Relaxed surfaces of MnO (Fm-3m)

Miller indices refer to the conventional cell with roughly a = 4.4 Å. A slab's termination, or an adsorbate's site, needn't be the most stable one. Unless it was free, the lattice is the bulk crystal's, which may come from another functional.

A (100) slab with CO added as an adsorbate (CMn16O17), relaxed in r2SCAN+U with the first 8 atoms held:
34
Lattice="-6.3237 0 0 -3.1618 -6.2395 0 0 0 20.9416" pbc="T T F"
Mn -7.909 -4.723 5.925
Mn -4.747 -4.724 5.925
O -6.317 -3.154 5.909
O -3.155 -3.154 5.91
Mn -4.752 -1.603 5.924
Mn -1.59 -1.604 5.925
O -6.33 -0.034 5.908
O -3.168 -0.035 5.909
Mn -6.326 -6.229 8.107
Mn -3.164 -6.231 8.105
O -7.906 -4.671 8.113
O -4.744 -4.671 8.111
Mn -6.325 -3.11 8.105
Mn -3.164 -3.111 8.109
O -4.744 -1.553 8.112
O -1.582 -1.553 8.113
O -6.325 -6.195 10.321
O -3.163 -6.192 10.321
Mn -7.91 -4.633 10.335
Mn -4.74 -4.632 10.33
O -6.326 -3.074 10.323
O -3.161 -3.076 10.342
Mn -4.741 -1.517 10.331
Mn -1.584 -1.518 10.333
Mn -6.321 -6.144 12.503
Mn -3.163 -6.143 12.503
O -7.893 -4.608 12.538
O -4.761 -4.603 12.52
Mn -6.321 -3.024 12.499
O -4.748 -1.463 12.522
O -1.559 -1.466 12.528
Mn -3.173 -3.021 12.565
C -2.678 -3.044 14.891
O -2.002 -2.997 15.793

A (100) slab with H2O added as an adsorbate (H2Mn16O17), relaxed in r2SCAN+U with the first 8 atoms held:
35
Lattice="-6.3237 0 0 -3.1618 -6.2395 0 0 0 20.9416" pbc="T T F"
Mn -7.909 -4.723 5.925
Mn -4.747 -4.724 5.925
O -6.317 -3.154 5.909
O -3.155 -3.154 5.91
Mn -4.752 -1.603 5.924
Mn -1.59 -1.604 5.925
O -6.33 -0.034 5.908
O -3.168 -0.035 5.909
Mn -6.322 -6.23 8.108
Mn -3.165 -6.23 8.104
O -7.904 -4.673 8.113
O -4.743 -4.669 8.113
Mn -6.324 -3.105 8.108
Mn -3.16 -3.109 8.105
O -4.741 -1.549 8.112
O -1.581 -1.55 8.115
O -6.313 -6.192 10.344
O -3.169 -6.194 10.323
Mn -7.9 -4.632 10.326
Mn -4.748 -4.635 10.33
O -6.323 -3.072 10.32
O -3.149 -3.069 10.325
Mn -4.731 -1.505 10.328
Mn -1.589 -1.51 10.351
Mn -3.157 -6.13 12.484
O -7.939 -4.577 12.523
O -4.735 -4.582 12.533
Mn -6.287 -3.02 12.504
Mn -3.167 -3.019 12.503
O -4.726 -1.479 12.496
Mn -6.397 -6.073 12.594
O -1.5 -1.525 12.591
H -1.971 -0.984 14.166
O -2.606 -0.463 14.73
H -5.229 -6.061 15.202
